Relaxed structures from a DFT study of these cases:
- Al on Ga's site with added H near the interface of amorphous HfO2 on amorphous InGa3Zn2O8
- Al on Ga's site near the interface of amorphous HfO2 on amorphous InGa3Zn2O8

They can include metastable forms and reference structures, such as a clean host or a free molecule. Learned potentials proposed many of the starting structures, and made any amorphous part.

A periodic cell (Ga30HHf40In10O160Zn20, charge -1), relaxed in r2SCAN:
261
Lattice="11 0 0 0 11 0 0 0 25.96" pbc="T T T"
Ga 0.858 4.847 0.204
O 0.629 1.342 0.365
Ga 1.81 9.337 0.515
O 4.261 10.996 0.64
O 4.508 5.736 0.707
O 0.626 7.953 0.735
O 3.459 8.46 0.893
Zn 4.748 1.897 0.965
O 10.249 5.817 0.953
In 9.713 2.45 1.087
O 7.668 9.968 1.32
Zn 7.263 0.867 1.714
O 1.819 5.497 1.698
O 7.174 5.883 1.697
Zn 7.082 7.977 1.793
In 9.76 9.85 1.834
O 0.995 10.334 1.876
Ga 1.391 1.296 2.107
O 6.185 2.623 2.122
Zn 5.711 4.585 2.085
Ga 4.488 9.777 2.081
O 3.145 2.042 2.163
Ga 0.474 6.774 2.259
O 9.078 7.808 2.303
O 0.579 3.05 2.379
In 3.443 6.788 2.44
O 9.313 0.879 2.468
O 8.841 3.709 2.539
Ga 8.878 5.584 2.527
Zn 2.639 3.847 2.719
O 5.224 8.079 2.846
O 5.751 0.052 2.978
O 1.661 7.855 3.166
O 4.237 4.941 3.364
O 3.298 10.18 3.433
Zn 7.517 2.826 3.63
O 10.567 5.794 3.563
Zn 4.063 1.026 3.672
Ga 1.456 9.661 3.688
Ga 0.198 4.087 3.894
O 1.144 0.75 3.992
O 10.326 9.66 3.998
O 8.133 6.073 4.259
In 10.077 0.831 4.511
In 9.085 7.947 4.479
Ga 6.747 10.626 4.452
O 1.921 4.298 4.606
Ga 5.448 7.854 4.705
O 7.106 8.856 4.675
O 8.006 0.983 4.932
O 3.452 6.964 4.864
O 10.227 3.001 5.026
O 6.532 3.569 5.061
Ga 3.518 5.119 5.154
O 3.663 1.885 5.292
Ga 7.208 5.175 5.529
O 1.67 9.451 5.608
O 5.828 6.37 5.718
O 5.88 0.191 5.983
In 1.964 0.91 5.964
Ga 2.773 8.088 6.147
Zn 5.037 2.869 6.17
O 9.775 7.923 6.445
O 4.607 8.676 6.366
O 10.893 0.41 6.596
H 1.921 3.464 6.726
Zn 0.016 9.357 6.704
Ga 7.432 1.04 6.767
Ga 10.434 3.47 6.775
O 3.946 4.461 6.851
O 1.294 2.822 7.131
O 7.995 5.17 7.228
O 10.619 5.206 7.237
Ga 4.799 10.337 7.171
Zn 5.702 7.23 7.414
O 3.104 10.98 7.499
O 6.351 2.32 7.552
Ga 9.145 6.628 7.601
O 9.238 2.373 7.669
O 2.062 7.513 7.745
O 8.377 10.759 7.787
O 7.446 7.642 8.224
Ga 9.962 0.649 8.277
Zn 0.944 5.964 8.309
O 5.857 10.419 8.649
In 7.725 3.605 8.669
O 0.402 9.837 8.688
Ga 4.215 4.657 8.788
O 4.578 6.64 8.879
Ga 7.498 9.41 8.877
Zn 1.81 2.592 9.013
Ga 2.223 10.293 8.971
Zn 5.487 1.527 9.175
O 3.788 2.845 9.153
O 10.225 6.9 9.213
Ga 2.902 7.391 9.483
O 6.028 4.599 9.6
O 2.393 5.476 9.606
O 3.516 9.17 9.657
O 1.956 0.78 9.991
Ga 10.738 8.689 10.034
O 9.909 1.012 10.124
O 7.195 2.037 10.075
In 6.343 6.624 10.204
O 8.967 9.328 10.164
O 8.871 4.157 10.475
O 6.452 8.807 10.507
O 1.365 7.852 10.619
O 1.094 3.155 10.704
Ga 9.571 5.87 10.677
Ga 4.923 9.889 10.733
O 4.887 0.713 10.813
Ga 8.28 0.91 11.045
Zn 0.502 0.451 11.187
In 3.352 1.986 11.226
O 8.167 6.85 11.207
Ga 1.835 4.791 11.389
Zn 7.183 3.465 11.524
O 3.537 4.023 11.682
O 10.997 5.345 11.694
Ga 7.972 8.78 11.718
O 5.073 6.699 11.877
O 0.11 9.616 11.892
In 10.239 3.131 11.984
O 7.688 10.652 12.248
O 8.288 2.095 12.53
Ga 4.713 5.077 12.527
Ga 1.154 8.051 12.512
O 4.583 9.404 12.456
O 2.13 6.34 12.845
O 2.79 0.93 12.933
O 10.957 1.31 12.856
O 6.221 4.135 12.967
Zn 5.711 8.041 13.224
O 1.311 3.732 13.306
O 10.61 7.417 13.429
O 7.612 8.219 13.415
Zn 10.359 10.403 13.486
Zn 3.462 10.229 13.66
O 9.728 4.184 13.804
Hf 0.261 5.521 13.861
Hf 7.406 0.804 14.095
Hf 1.55 1.963 14.094
O 2.121 8.635 14.085
O 4.295 5.241 14.383
Zn 8.935 7.436 14.563
O 5.718 2.023 14.699
Hf 3.178 6.922 14.72
O 8.915 10.676 14.757
Hf 5.747 4.019 15.028
O 4.918 7.937 14.995
O 0.522 10.794 15.073
O 8.46 2.139 15.348
O 6.112 10.616 15.292
O 1.661 5.66 15.372
O 3.023 2.448 15.499
O 7.335 5.068 15.573
O 10.072 5.957 15.609
O 3.3 10.585 15.555
O 0.39 2.207 15.754
Hf 9.137 4.088 15.795
Hf 9.938 0.854 16.114
Hf 4.598 1 16.117
O 7.94 7.876 16.18
Hf 1.565 9.465 16.158
Hf 6.162 8.867 16.441
O 2.686 7.665 16.615
O 10.984 8.118 16.707
O 5.413 3.939 17.017
Hf 1.824 3.001 17.148
O 10.955 4.128 17.055
Hf 0.683 6.217 17.077
O 10.112 10.392 17.513
O 5.942 1.207 17.618
O 5.466 7.185 17.562
O 8.435 4.278 17.705
Hf 6.848 5.636 17.791
Hf 9.131 8.502 17.75
O 9.508 1.838 17.893
O 3.491 1.887 17.894
O 7.489 9.708 17.913
O 2.15 10.097 17.903
O 2.182 4.834 18.015
O 4.941 9.709 17.95
Hf 3.675 8.085 18.44
O 1.036 1.787 18.553
O 8.231 6.851 18.684
Hf 5.276 2.851 18.796
Hf 10.045 3.652 18.892
O 10.744 5.775 18.898
O 1.646 7.523 18.991
Hf 6.398 10.943 19.228
Hf 10.062 0.424 19.264
Hf 2.663 0.511 19.32
O 6.06 4.784 19.404
O 10.129 8.447 19.55
O 3.825 6.466 19.683
O 6.912 2.102 19.792
Hf 1.772 5.631 19.921
O 4.619 0.936 19.994
O 3.243 9.423 20.102
O 8.352 10.816 20.13
O 8.836 4.529 20.244
O 0.771 10.795 20.178
O 0.713 3.912 20.313
O 4.18 3.448 20.423
Hf 9.457 6.501 20.438
O 9.841 2.093 20.471
Hf 0.964 8.778 20.521
O 6.135 9.754 20.949
O 2.347 1.627 21.128
Hf 4.736 5.325 21.176
Hf 7.621 3.251 21.285
O 0.403 6.794 21.264
O 8.052 7.692 21.307
Hf 0.541 2.313 21.537
O 2.646 5.585 21.745
Hf 8.105 9.631 21.816
Hf 4.36 9.045 21.865
O 10.268 9.493 21.926
Hf 4.2 2.015 21.992
O 6.637 4.897 21.967
O 5.296 7.182 22.011
O 2.272 8.435 22.16
O 9.137 5.707 22.439
O 6.22 2.133 22.489
O 4.201 10.966 22.507
O 4.239 3.977 22.892
Hf 7.244 6.669 22.932
O 8.688 2.827 22.952
O 0.456 3.499 23.125
Hf 1.616 6.752 23.079
O 0.416 0.946 23.224
O 7.233 8.69 23.501
O 8.671 10.764 23.496
Hf 10.665 10.154 23.745
Hf 9.626 4.411 23.898
O 0.28 8.188 23.935
O 3.152 1.721 24.008
O 4.283 8.927 24.008
Hf 7.095 2.189 24.396
O 5.801 5.957 24.448
O 3.108 6.368 24.386
O 0.306 5.787 24.519
Hf 3.905 10.865 24.544
O 6.055 0.297 24.662
Hf 1.254 2.198 24.654
O 8.5 6.489 24.704
Hf 4.135 4.484 24.782
O 1.899 10.274 24.91
O 8.018 3.9 25.093
Hf 7.491 9.968 25.156
Hf 4.646 7.454 25.346
O 5.41 2.994 25.372
Hf 10.179 7.359 25.401
O 10.662 3.497 25.523
O 2.321 3.833 25.464
O 9.606 9.406 25.518
Zn 7.186 5.47 25.809
O 8.192 1.248 25.867
O 6.306 8.373 25.948

A periodic cell (Ga30HHf40In10O160Zn20, charge +1), relaxed in HSE06:
261
Lattice="11 0 0 0 11 0 0 0 25.96" pbc="T T T"
O 6.224 8.422 0.013
Ga 0.827 4.864 0.11
O 0.6 1.31 0.365
Ga 1.77 9.362 0.539
O 4.485 5.752 0.682
O 4.288 10.973 0.663
O 0.43 8.116 0.849
O 10.23 5.859 0.904
O 3.408 8.456 0.88
Zn 4.751 1.875 0.966
In 9.739 2.418 1.077
O 7.704 9.957 1.289
O 1.778 5.521 1.594
Zn 7.281 0.829 1.699
O 7.153 5.832 1.678
Zn 7.031 7.964 1.766
In 9.764 9.785 1.822
O 1.02 10.354 1.948
Zn 5.665 4.563 1.975
Ga 1.375 1.251 2.116
O 6.204 2.612 2.12
Ga 4.489 9.75 2.084
O 3.12 2.003 2.154
Ga 0.471 6.764 2.234
O 0.548 2.976 2.352
In 3.435 6.78 2.352
O 8.95 7.768 2.364
O 9.323 0.848 2.477
Ga 8.856 5.648 2.508
O 8.952 3.746 2.566
Zn 2.518 3.83 2.557
O 5.197 8.045 2.862
O 5.762 0.025 2.987
O 1.698 7.819 3.12
O 4.165 4.904 3.235
Zn 7.531 2.926 3.547
O 10.543 5.804 3.519
O 3.321 10.132 3.463
Zn 4.007 0.982 3.665
Ga 1.493 9.616 3.721
Ga 0.035 4.037 3.802
O 10.27 9.606 3.985
O 1.146 0.706 4.08
O 8.139 6.033 4.31
O 1.794 4.277 4.424
In 10.064 0.765 4.497
In 9.007 7.937 4.503
Ga 6.709 10.584 4.473
Ga 5.4 7.777 4.728
O 7.03 8.814 4.726
O 3.467 6.908 4.845
Ga 3.355 5.062 4.919
O 8.021 0.847 4.984
O 10.228 2.93 5.033
O 6.617 3.532 5.072
O 3.666 1.874 5.277
Ga 7.21 5.156 5.574
O 1.596 9.253 5.591
O 5.814 6.318 5.766
O 5.834 0.181 5.987
In 1.897 1.127 6.015
Zn 5.109 2.798 6.072
Ga 2.75 7.983 6.143
O 4.565 8.594 6.408
O 9.689 7.879 6.469
O 10.836 0.325 6.592
O 3.835 4.379 6.577
Zn 10.987 9.297 6.683
Ga 7.412 1.012 6.766
Ga 10.519 3.375 6.782
H 3.065 3.848 6.834
Ga 4.736 10.292 7.131
O 1.208 2.72 7.239
O 10.557 5.12 7.301
O 7.922 5.161 7.309
O 3.031 10.934 7.4
O 6.349 2.313 7.545
Zn 5.608 7.093 7.483
O 9.183 2.33 7.613
Ga 9.143 6.56 7.624
O 2.101 7.353 7.739
O 8.316 10.733 7.806
Ga 9.909 0.634 8.218
Zn 0.932 5.873 8.318
O 7.358 7.596 8.288
O 5.794 10.379 8.613
In 7.749 3.555 8.686
O 0.419 9.747 8.653
Ga 7.451 9.384 8.871
Ga 2.205 10.268 8.909
Zn 1.767 2.614 9.011
O 4.574 6.497 9.046
O 3.802 2.875 9.14
Zn 5.498 1.492 9.155
O 10.216 6.867 9.215
Ga 2.864 7.351 9.494
Ga 4.231 4.619 9.579
O 3.495 9.127 9.585
O 2.325 5.47 9.717
O 1.94 0.736 9.938
O 6.157 4.576 9.884
O 9.925 0.982 10.05
Ga 10.727 8.669 10.018
O 7.2 2.001 10.05
O 8.965 9.305 10.125
In 6.425 6.681 10.255
O 8.933 4.129 10.432
O 6.463 8.857 10.522
O 1.341 7.849 10.623
O 4.807 0.704 10.747
Ga 9.595 5.843 10.69
Ga 4.88 9.882 10.691
O 1.274 3.096 10.8
Ga 8.323 0.942 11.026
Zn 0.493 0.43 11.146
In 3.277 1.97 11.191
O 8.235 6.869 11.23
Zn 7.183 3.498 11.512
O 3.73 4.154 11.48
Ga 1.858 4.79 11.521
O 10.981 5.256 11.72
Ga 8.009 8.835 11.714
O 5.159 6.717 11.914
O 0.085 9.608 11.878
In 10.252 3.137 12.033
O 7.74 10.697 12.228
O 4.535 9.4 12.405
O 8.34 2.135 12.485
Ga 1.14 8.048 12.512
Ga 4.822 5.116 12.603
O 0.026 1.335 12.814
O 2.132 6.331 12.829
O 2.853 0.978 12.938
O 6.26 4.1 13.035
Zn 5.731 8.123 13.226
O 1.451 3.776 13.301
O 10.61 7.381 13.403
O 7.637 8.266 13.391
Zn 10.401 10.446 13.483
Zn 3.458 10.23 13.649
O 9.819 4.127 13.863
Hf 0.277 5.522 13.899
Hf 7.427 0.817 14.111
Hf 1.606 1.985 14.108
O 2.115 8.62 14.062
O 4.293 5.231 14.392
Zn 8.94 7.456 14.554
O 5.742 2.019 14.747
Hf 3.191 6.941 14.729
O 8.945 10.702 14.74
O 4.934 7.936 14.982
Hf 5.74 4.002 15.09
O 0.555 10.812 15.059
O 8.484 2.14 15.345
O 6.14 10.611 15.269
O 1.674 5.686 15.384
O 3.061 2.448 15.509
O 3.299 10.577 15.536
O 7.337 5.044 15.615
O 10.079 5.948 15.614
O 0.434 2.218 15.748
Hf 9.146 4.086 15.838
Hf 9.971 0.864 16.108
Hf 4.614 0.964 16.137
O 7.965 7.887 16.172
Hf 1.567 9.465 16.17
Hf 6.179 8.86 16.445
O 2.714 7.692 16.605
O 10.998 8.107 16.709
O 5.41 3.973 17.067
O 10.966 4.124 17.07
Hf 0.686 6.206 17.098
Hf 1.844 2.996 17.163
O 10.126 10.389 17.49
O 5.963 1.217 17.617
O 5.495 7.193 17.571
O 8.454 4.279 17.744
Hf 9.14 8.5 17.75
Hf 6.857 5.621 17.829
O 9.545 1.845 17.875
O 3.509 1.872 17.889
O 4.94 9.728 17.903
O 7.495 9.698 17.904
O 2.152 10.092 17.904
O 2.183 4.836 18.014
Hf 3.691 8.083 18.441
O 1.065 1.777 18.553
O 8.248 6.85 18.695
Hf 5.28 2.837 18.814
Hf 10.071 3.654 18.92
O 10.76 5.767 18.923
O 1.664 7.514 18.986
Hf 10.079 0.423 19.245
Hf 6.415 10.946 19.214
Hf 2.684 0.5 19.316
O 6.111 4.746 19.453
O 10.14 8.442 19.546
O 3.838 6.444 19.663
O 6.918 2.093 19.804
Hf 1.785 5.626 19.924
O 4.635 0.94 19.985
O 3.273 9.423 20.083
O 8.367 10.812 20.107
O 0.779 10.794 20.176
O 0.748 3.895 20.321
O 8.883 4.529 20.301
O 9.892 2.078 20.44
O 4.189 3.448 20.432
Hf 9.46 6.515 20.455
Hf 0.965 8.78 20.505
O 6.139 9.757 20.91
O 2.378 1.592 21.125
Hf 4.73 5.333 21.184
Hf 7.57 3.294 21.271
O 0.407 6.8 21.269
O 8.059 7.704 21.325
Hf 0.577 2.272 21.514
O 2.657 5.609 21.746
Hf 8.092 9.648 21.797
Hf 4.377 9.065 21.855
O 10.26 9.477 21.929
Hf 4.212 2.014 21.996
O 6.621 4.932 21.994
O 5.276 7.197 22
O 2.277 8.454 22.129
O 6.215 2.167 22.51
O 9.116 5.748 22.514
O 4.247 10.977 22.527
O 8.687 2.799 22.892
O 4.224 3.974 22.89
Hf 7.214 6.71 22.942
O 0.489 3.452 23.113
Hf 1.621 6.791 23.059
O 0.428 0.931 23.219
O 7.109 8.758 23.445
O 8.656 10.758 23.484
Hf 10.649 10.159 23.731
Hf 9.675 4.328 23.801
O 3.168 1.715 24.024
O 0.345 8.228 23.978
O 4.236 8.933 23.995
Hf 7.088 2.234 24.402
O 5.767 5.982 24.444
O 3.071 6.356 24.399
O 0.272 5.799 24.467
Hf 3.926 10.867 24.556
O 6.077 0.337 24.707
Hf 1.265 2.158 24.663
Hf 4.112 4.49 24.765
O 8.385 6.769 24.751
O 8.021 3.992 24.973
O 1.924 10.321 24.964
Hf 7.479 9.94 25.119
Hf 4.61 7.466 25.312
O 5.41 3.035 25.411
Hf 10.162 7.371 25.363
O 10.654 3.488 25.502
O 2.306 3.817 25.459
O 9.585 9.434 25.483
Zn 7.22 5.533 25.761
O 8.199 1.361 25.9

A periodic cell (Ga30HHf40In10O160Zn20, charge +1), relaxed in HSE06:
261
Lattice="11 0 0 0 11 0 0 0 25.96" pbc="T T T"
O 6.229 8.423 0.032
Ga 0.851 4.867 0.163
O 0.623 1.361 0.41
Ga 1.779 9.389 0.557
O 4.261 0.008 0.685
O 4.49 5.77 0.748
O 0.443 8.14 0.878
O 3.408 8.477 0.922
Zn 4.762 1.903 0.973
O 10.268 5.862 0.959
In 9.743 2.447 1.105
O 7.709 9.953 1.316
Zn 7.288 0.844 1.695
O 1.813 5.544 1.657
O 7.19 5.865 1.71
Zn 7.075 7.961 1.768
In 9.782 9.795 1.82
Zn 5.686 4.614 2.044
O 1.057 10.402 1.964
Ga 1.401 1.309 2.143
O 6.173 2.644 2.148
Ga 4.479 9.782 2.095
O 3.154 2.054 2.22
Ga 0.475 6.785 2.277
O 0.608 3.037 2.416
In 3.446 6.813 2.432
O 9.018 7.769 2.388
O 9.339 0.852 2.472
O 8.881 3.721 2.55
Zn 2.629 3.912 2.601
Ga 8.901 5.604 2.554
O 5.206 8.102 2.873
O 5.756 0.074 2.989
O 1.684 7.859 3.172
O 4.221 4.975 3.366
O 3.335 10.17 3.511
Zn 7.498 2.909 3.591
O 10.63 5.745 3.574
Zn 4.028 1.002 3.676
Ga 1.476 9.661 3.731
Ga 0.224 4.04 3.934
O 10.3 9.634 3.976
O 1.152 0.747 4.112
O 8.191 6.045 4.316
In 10.046 0.786 4.483
In 9.016 7.974 4.509
Ga 6.701 10.664 4.486
O 2.022 4.144 4.597
Ga 5.422 7.89 4.719
O 7.061 8.906 4.742
O 3.427 6.966 4.895
O 7.995 0.941 4.967
H 2.913 2.789 4.98
O 10.272 2.938 5.05
O 6.556 3.565 5.091
Ga 3.525 5.151 5.158
O 3.502 2.036 5.28
Ga 7.205 5.186 5.552
O 1.623 9.403 5.636
O 5.845 6.407 5.692
O 5.747 0.327 5.934
In 1.752 0.911 6.122
Zn 5.066 2.929 6.226
Ga 2.755 8.081 6.169
O 9.739 7.841 6.445
O 4.582 8.691 6.36
O 10.706 0.235 6.562
Zn 10.99 9.246 6.744
Ga 7.431 1.101 6.775
Ga 10.467 3.341 6.826
O 4.058 4.524 6.828
Ga 4.772 10.36 7.138
O 1.025 2.475 7.33
O 10.559 5.081 7.322
O 7.938 5.165 7.265
Zn 5.673 7.197 7.415
O 3.058 10.972 7.456
O 6.306 2.312 7.587
O 9.065 2.301 7.572
Ga 9.119 6.576 7.629
O 2.036 7.438 7.724
O 8.272 10.741 7.778
Ga 9.865 0.628 8.215
O 7.41 7.628 8.215
Zn 0.919 5.887 8.307
O 5.806 10.399 8.611
In 7.689 3.599 8.698
O 0.434 9.78 8.68
Ga 4.201 4.662 8.797
O 4.547 6.642 8.884
Ga 7.448 9.387 8.862
Zn 1.79 2.622 9.021
Ga 2.223 10.297 8.981
O 3.774 2.863 9.145
Zn 5.467 1.535 9.213
O 10.203 6.873 9.21
Ga 2.858 7.368 9.466
O 6.01 4.63 9.557
O 2.381 5.452 9.602
O 3.489 9.143 9.624
O 1.956 0.755 10.005
O 9.889 0.968 10.034
Ga 10.727 8.675 10.034
O 7.173 2.052 10.105
O 8.951 9.3 10.119
In 6.314 6.624 10.212
O 8.864 4.148 10.448
O 6.429 8.814 10.481
O 1.344 7.815 10.61
Ga 9.558 5.851 10.689
Ga 4.883 9.87 10.725
O 4.813 0.687 10.783
O 1.132 3.134 10.753
Ga 8.3 0.933 11.03
Zn 0.468 0.434 11.143
In 3.305 1.984 11.233
O 8.148 6.846 11.16
Ga 1.845 4.784 11.423
Zn 7.259 3.474 11.592
O 3.545 4.008 11.688
O 10.977 5.307 11.697
Ga 7.959 8.796 11.684
O 5.084 6.661 11.883
O 0.086 9.581 11.856
In 10.295 3.136 12.058
O 7.691 10.672 12.209
O 4.56 9.368 12.432
O 8.373 2.092 12.511
Ga 4.722 5.046 12.55
Ga 1.141 8.016 12.507
O 10.991 1.277 12.822
O 2.113 6.301 12.829
O 2.821 0.933 12.946
O 6.226 4.111 12.991
Zn 5.716 8.03 13.219
O 1.28 3.698 13.335
O 10.6 7.388 13.413
O 7.62 8.222 13.367
Zn 10.395 10.402 13.48
Zn 3.46 10.207 13.652
O 9.713 4.19 13.826
Hf 0.26 5.507 13.885
Hf 7.416 0.788 14.108
Hf 1.562 1.916 14.124
O 2.113 8.605 14.061
O 4.301 5.23 14.39
Zn 8.928 7.441 14.548
O 5.732 2.017 14.73
Hf 3.184 6.917 14.727
O 8.936 10.675 14.736
O 4.928 7.921 14.988
Hf 5.747 4.008 15.063
O 0.552 10.806 15.065
O 8.469 2.122 15.348
O 6.131 10.607 15.283
O 1.665 5.669 15.379
O 3.023 2.422 15.513
O 3.304 10.563 15.548
O 7.338 5.043 15.611
O 10.083 5.935 15.625
O 0.389 2.207 15.766
Hf 9.144 4.072 15.829
Hf 9.946 0.845 16.116
Hf 4.603 0.973 16.128
O 7.959 7.883 16.17
Hf 1.573 9.453 16.172
Hf 6.169 8.849 16.446
O 2.707 7.675 16.61
O 10.997 8.101 16.718
O 5.414 3.952 17.049
O 10.959 4.115 17.081
Hf 0.68 6.194 17.092
Hf 1.827 2.986 17.163
O 10.117 10.378 17.505
O 5.945 1.203 17.624
O 5.489 7.179 17.572
O 8.449 4.271 17.74
Hf 6.852 5.611 17.822
Hf 9.136 8.489 17.753
O 9.528 1.832 17.889
O 3.498 1.872 17.897
O 4.943 9.704 17.932
O 7.49 9.688 17.91
O 2.153 10.081 17.91
O 2.176 4.825 18.023
Hf 3.687 8.073 18.447
O 1.054 1.77 18.564
O 8.243 6.841 18.699
Hf 5.274 2.832 18.811
Hf 10.059 3.646 18.922
O 10.757 5.761 18.931
O 1.661 7.509 19.002
Hf 6.402 10.93 19.217
Hf 10.069 0.415 19.257
Hf 2.672 0.496 19.322
O 6.099 4.743 19.448
O 10.134 8.432 19.558
O 3.836 6.438 19.674
O 6.907 2.09 19.812
Hf 1.777 5.619 19.929
O 4.623 0.933 19.996
O 3.264 9.412 20.101
O 8.355 10.803 20.118
O 0.774 10.783 20.184
O 0.736 3.892 20.337
O 8.873 4.525 20.306
O 4.188 3.443 20.442
O 9.882 2.072 20.456
Hf 9.456 6.51 20.458
Hf 0.965 8.77 20.514
O 6.131 9.75 20.93
O 2.366 1.59 21.141
Hf 4.729 5.33 21.186
Hf 7.57 3.284 21.28
O 0.402 6.796 21.285
O 8.052 7.695 21.341
Hf 0.567 2.277 21.53
O 2.654 5.607 21.756
Hf 8.084 9.64 21.806
Hf 4.369 9.057 21.872
O 10.251 9.477 21.942
Hf 4.208 2.01 21.997
O 6.62 4.927 22.002
O 5.273 7.189 22.024
O 2.273 8.45 22.152
O 6.214 2.162 22.524
O 9.117 5.743 22.528
O 4.24 10.972 22.542
O 8.688 2.804 22.912
O 4.221 3.972 22.902
Hf 7.215 6.701 22.96
O 0.49 3.46 23.135
Hf 1.622 6.784 23.073
O 0.415 0.94 23.248
O 7.117 8.746 23.468
O 8.646 10.757 23.498
Hf 10.641 10.16 23.738
Hf 9.677 4.338 23.825
O 3.165 1.722 24.036
O 0.341 8.227 23.995
O 4.236 8.934 24.028
Hf 7.096 2.233 24.411
O 3.078 6.357 24.422
O 0.287 5.803 24.509
O 5.768 5.979 24.484
Hf 3.925 10.873 24.567
O 6.075 0.333 24.733
Hf 1.27 2.172 24.679
Hf 4.125 4.493 24.77
O 8.408 6.751 24.776
O 8.023 3.991 24.993
O 1.918 10.338 24.979
Hf 7.478 9.935 25.133
O 5.417 3.036 25.411
Hf 10.178 7.372 25.393
Hf 4.605 7.465 25.354
O 10.661 3.507 25.532
O 2.321 3.825 25.496
O 9.587 9.439 25.502
Zn 7.229 5.528 25.797
O 8.203 1.365 25.92
